Relaxed crystal structures

Be2SiCN4 (I-42m), relaxed in r2SCAN:
{"group": "I-42m", "cell": {"a": 3.84, "c": 7.742}, "sites": [["C", "2a", 0, 0, 0], ["Be", "4d", 0, 0.5, 0.25], ["Si", "2b", 0, 0, 0.5], ["N", "8i", 0.277, 0.277, 0.3829]]}

AlSi2C4P (I-42m), relaxed in r2SCAN:
{"group": "I-42m", "cell": {"a": 4.403, "c": 8.59}, "sites": [["Al", "2a", 0, 0, 0], ["Si", "4d", 0, 0.5, 0.25], ["P", "2b", 0, 0, 0.5], ["C", "8i", 0.2298, 0.2298, 0.374]]}
